Relaxed structures: Pmc21 AlInN2(010) [wurtzite (10-10)] on R-3c TeO3(01-12)

3 cells of AlInN2(010) on 2 of TeO3(01-12), with [001] along [01-1-1]; the film is strained by −1.0% and −3.5% in the plane and +1.8% along its normal. The learned potential PET-MAD placed the film on the substrate, for up to three pairs of terminations. DFT then relaxed up to 6 Å on each side of the interface, with the rest of the substrate held and the rest of the film rigid, and the same atoms of each slab alone.

The interface (24 Al, 24 In, 48 N, 72 O and 24 Te atoms), relaxed in r2SCAN+rVV10:
192
Lattice="0 5.1811 0 -9.7661 0 0 0 0 57.6" pbc="T T F"
O -7.958 4.127 6.743
O -3.075 4.127 6.743
O -6.298 2.418 7.914
O -1.415 2.418 7.914
O -5.63 5.045 8.017
O -0.747 5.045 8.017
Te -7.312 4.055 8.418
Te -2.429 4.055 8.418
Te -4.897 1.45 8.767
Te -0.014 1.45 8.767
O -8.118 0.573 9.052
O -3.235 0.573 9.052
O -8.855 3.06 9.147
O -3.972 3.06 9.147
O -6.631 3.898 10.284
O -1.748 3.898 10.284
O -5.68 1.294 10.451
O -0.796 1.294 10.451
O -8.198 2.102 11.626
O -3.315 2.102 11.626
O -8.91 4.711 11.61
O -4.027 4.711 11.61
Te -7.322 3.747 12.12
Te -2.439 3.747 12.12
Te -9.762 1.151 12.199
Te -4.879 1.151 12.199
O -6.447 0.186 12.675
O -1.564 0.186 12.675
O -5.761 2.777 12.675
O -0.877 2.777 12.675
O -9.08 1.013 13.95
O -4.196 1.013 13.95
O -8.011 3.604 13.95
O -3.128 3.604 13.95
O -6.447 1.84 15.225
O -1.564 1.84 15.225
O -5.761 4.431 15.225
O -0.877 4.431 15.225
Te -4.883 0.869 15.724
Te 0 0.869 15.724
Te -7.325 3.459 15.724
Te -2.442 3.459 15.724
O -8.889 2.487 16.223
O -4.005 2.487 16.223
O -8.202 5.078 16.223
O -3.319 5.078 16.223
O -5.57 0.724 17.498
O -0.686 0.724 17.498
O -6.638 3.314 17.498
O -1.755 3.314 17.498
O -8.202 1.551 18.773
O -3.319 1.551 18.773
O -8.889 4.141 18.773
O -4.005 4.141 18.773
Te -4.883 0.579 19.272
Te 0 0.579 19.272
Te -7.325 3.17 19.272
Te -2.442 3.17 19.272
O -5.761 2.198 19.771
O -0.877 2.198 19.771
O -6.447 4.788 19.771
O -1.564 4.788 19.771
O -9.08 0.434 21.046
O -4.196 0.434 21.046
O -8.011 3.025 21.046
O -3.128 3.025 21.046
O -6.447 1.261 22.321
O -1.564 1.261 22.321
O -5.761 3.852 22.321
O -0.877 3.852 22.321
Te -9.762 0.287 22.809
Te -4.884 0.294 22.818
Te -7.315 2.879 22.848
Te -2.441 2.883 22.855
O -4.047 1.945 23.275
O -8.199 4.497 23.347
O -3.31 4.527 23.309
O -8.882 1.903 23.354
O -0.663 0.107 24.583
O -5.662 0.179 24.575
O -6.607 2.762 24.658
O -1.77 2.768 24.655
O -3.292 0.895 25.559
O -4.124 3.468 25.68
O -8.078 0.9 25.861
O -8.828 3.475 25.928
Te -4.773 5.124 26.253
Te -9.71 5.159 26.332
Te -7.248 2.518 26.444
Te -2.528 2.478 26.433
O -0.796 1.572 26.862
O -5.7 1.514 26.968
O -1.448 4.187 27.007
O -6.35 4.134 27.114
O -3.842 5.134 27.844
O -9.068 5.066 28.088
N -7.505 2.292 29.222
In -7.514 4.421 29.344
In -0.938 4.433 29.356
In -4.231 4.357 29.646
N -4.215 2.286 29.707
N -0.975 2.355 29.684
Al -5.92 1.791 30.231
Al -9.078 1.776 30.27
Al -2.575 1.775 30.424
N -5.946 5.153 30.534
N -2.524 5.125 30.589
N -9.075 5.153 30.631
N -9.069 2.534 32.04
N -5.905 2.536 32.001
N -2.596 2.522 32.164
Al -5.897 4.389 32.236
Al -9.103 4.381 32.264
Al -2.565 4.376 32.284
N -4.247 4.833 33.127
In -7.484 1.797 33.223
In -4.274 1.816 33.205
In -0.926 1.805 33.218
N -7.479 4.831 33.181
N -0.952 4.831 33.183
N -7.482 2.233 35.347
N -4.226 2.233 35.347
N -0.971 2.233 35.347
In -7.481 4.387 35.262
In -4.226 4.387 35.262
In -0.971 4.387 35.262
Al -9.109 1.77 36.242
Al -5.854 1.77 36.242
Al -2.599 1.77 36.242
N -9.109 5.104 36.404
N -5.854 5.104 36.404
N -2.598 5.104 36.404
N -9.109 2.513 37.952
N -5.854 2.513 37.952
N -2.598 2.513 37.952
Al -9.109 4.36 38.114
Al -5.854 4.36 38.114
Al -2.599 4.36 38.114
N -7.481 4.823 39.008
N -4.226 4.823 39.008
N -0.971 4.823 39.008
In -7.481 1.796 39.093
In -4.226 1.796 39.093
In -0.971 1.796 39.093
In -7.481 4.387 41.127
In -4.226 4.387 41.127
In -0.971 4.387 41.127
N -7.482 2.233 41.212
N -4.226 2.233 41.212
N -0.971 2.233 41.212
Al -9.109 1.77 42.107
Al -5.854 1.77 42.107
Al -2.599 1.77 42.107
N -9.109 5.104 42.269
N -5.854 5.104 42.269
N -2.598 5.104 42.269
N -9.109 2.513 43.817
N -5.854 2.513 43.817
N -2.598 2.513 43.817
Al -9.109 4.36 43.978
Al -5.854 4.36 43.978
Al -2.599 4.36 43.978
N -7.481 4.823 44.873
N -4.226 4.823 44.873
N -0.971 4.823 44.873
In -7.481 1.796 44.958
In -4.226 1.796 44.958
In -0.971 1.796 44.958
In -7.483 4.397 46.992
In -4.227 4.397 46.992
In -0.972 4.397 46.992
N -7.483 2.241 47.065
N -4.228 2.241 47.065
N -0.973 2.241 47.065
Al -9.111 1.758 47.92
Al -5.855 1.758 47.92
Al -2.6 1.758 47.92
N -9.111 5.097 48.133
N -5.855 5.097 48.133
N -2.6 5.097 48.133
N -9.112 2.516 49.657
N -5.856 2.516 49.657
N -2.601 2.516 49.657
Al -9.11 4.362 49.901
Al -5.854 4.362 49.901
Al -2.599 4.362 49.901
In -7.484 1.648 50.63
In -4.229 1.648 50.63
In -0.973 1.648 50.63
N -7.483 4.787 50.736
N -4.228 4.787 50.736
N -0.973 4.787 50.736

The strained slab of Pmc21 AlInN2(010) [wurtzite (10-10)] alone (24 Al, 24 In and 48 N atoms), relaxed in r2SCAN+rVV10:
96
Lattice="0 5.1811 0 -9.7661 0 0 0 0 34.56" pbc="T T F"
N -7.462 2.188 6.653
N -4.206 2.188 6.653
N -0.951 2.188 6.653
In -7.462 4.236 6.742
In -4.207 4.236 6.742
In -0.951 4.236 6.742
Al -9.089 1.763 7.476
Al -5.834 1.763 7.476
Al -2.579 1.763 7.476
N -9.09 5.099 7.726
N -5.834 5.099 7.726
N -2.579 5.099 7.726
N -9.089 2.497 9.25
N -5.834 2.497 9.25
N -2.579 2.497 9.25
Al -9.089 4.338 9.457
Al -5.834 4.338 9.457
Al -2.579 4.338 9.457
N -7.462 4.817 10.321
N -4.206 4.817 10.321
N -0.951 4.817 10.321
In -7.462 1.796 10.386
In -4.206 1.796 10.386
In -0.951 1.796 10.386
In -7.461 4.375 12.432
In -4.205 4.375 12.432
In -0.95 4.375 12.432
N -7.461 2.221 12.517
N -4.206 2.221 12.517
N -0.95 2.221 12.517
Al -9.089 1.758 13.412
Al -5.833 1.758 13.412
Al -2.578 1.758 13.412
N -9.088 5.093 13.574
N -5.833 5.093 13.574
N -2.578 5.093 13.574
N -9.089 2.501 15.122
N -5.833 2.501 15.122
N -2.578 2.501 15.122
Al -9.089 4.348 15.283
Al -5.833 4.348 15.283
Al -2.578 4.348 15.283
N -7.461 4.811 16.179
N -4.205 4.811 16.179
N -0.95 4.811 16.179
In -7.461 1.785 16.263
In -4.206 1.785 16.263
In -0.95 1.785 16.263
In -7.461 4.375 18.297
In -4.205 4.375 18.297
In -0.95 4.375 18.297
N -7.461 2.221 18.382
N -4.206 2.221 18.382
N -0.95 2.221 18.382
Al -9.089 1.758 19.277
Al -5.833 1.758 19.277
Al -2.578 1.758 19.277
N -9.088 5.093 19.439
N -5.833 5.093 19.439
N -2.578 5.093 19.439
N -9.089 2.501 20.986
N -5.833 2.501 20.986
N -2.578 2.501 20.986
Al -9.089 4.348 21.148
Al -5.833 4.348 21.148
Al -2.578 4.348 21.148
N -7.461 4.811 22.044
N -4.205 4.811 22.044
N -0.95 4.811 22.044
In -7.461 1.785 22.128
In -4.206 1.785 22.128
In -0.95 1.785 22.128
N -7.463 2.23 24.235
N -4.207 2.23 24.235
N -0.952 2.23 24.235
In -7.462 4.385 24.162
In -4.207 4.385 24.162
In -0.951 4.385 24.162
Al -9.09 1.746 25.09
Al -5.834 1.746 25.09
Al -2.579 1.746 25.09
N -9.09 5.085 25.303
N -5.835 5.085 25.303
N -2.579 5.085 25.303
N -9.091 2.504 26.827
N -5.836 2.504 26.827
N -2.58 2.504 26.827
Al -9.089 4.35 27.071
Al -5.834 4.35 27.071
Al -2.578 4.35 27.071
In -7.463 1.636 27.8
In -4.208 1.636 27.8
In -0.953 1.636 27.8
N -7.463 4.776 27.906
N -4.207 4.776 27.906
N -0.952 4.776 27.906
